Relaxed surfaces of BaK2O2 (P-3m1)

Miller indices refer to the conventional cell with roughly a = 4.2 Å, c = 6.7 Å. A slab's termination, or an adsorbate's site, needn't be the most stable one. Unless it was free, the lattice is the bulk crystal's, which may come from another functional.

A (0001) slab (2 Ba, 4 K and 4 O atoms), relaxed in r2SCAN+rVV10:
10
Lattice="4.1102 0 0 -2.0551 3.5595 0 0 0 28.012" pbc="T T F"
K 0 2.373 7.847
O 2.055 1.187 8.983
Ba 0 0 10.466
O 0 2.373 11.965
K 2.055 1.187 13.029
K 0 2.373 14.983
O 2.055 1.187 16.046
Ba 0 0 17.546
O 0 2.373 19.028
K 2.055 1.187 20.165

A (0001) slab (3 Ba, 6 K and 6 O atoms), relaxed in r2SCAN+rVV10 with the first 7 atoms held:
15
Lattice="4.1102 0 0 -2.0551 3.5595 0 0 0 35.1009" pbc="T T F"
K 2.055 1.187 13.023
K 0 2.373 14.989
O 2.055 1.187 16.053
Ba 0 0 17.55
O 0 2.373 19.048
K 2.055 1.187 20.112
K 0 2.373 22.078
K 0 2.373 7.847
O 2.055 1.187 8.983
Ba 0 0 10.466
O 0 2.373 11.965
O 2.055 1.187 23.135
Ba 0 0 24.635
O 0 2.373 26.117
K 2.055 1.187 27.254
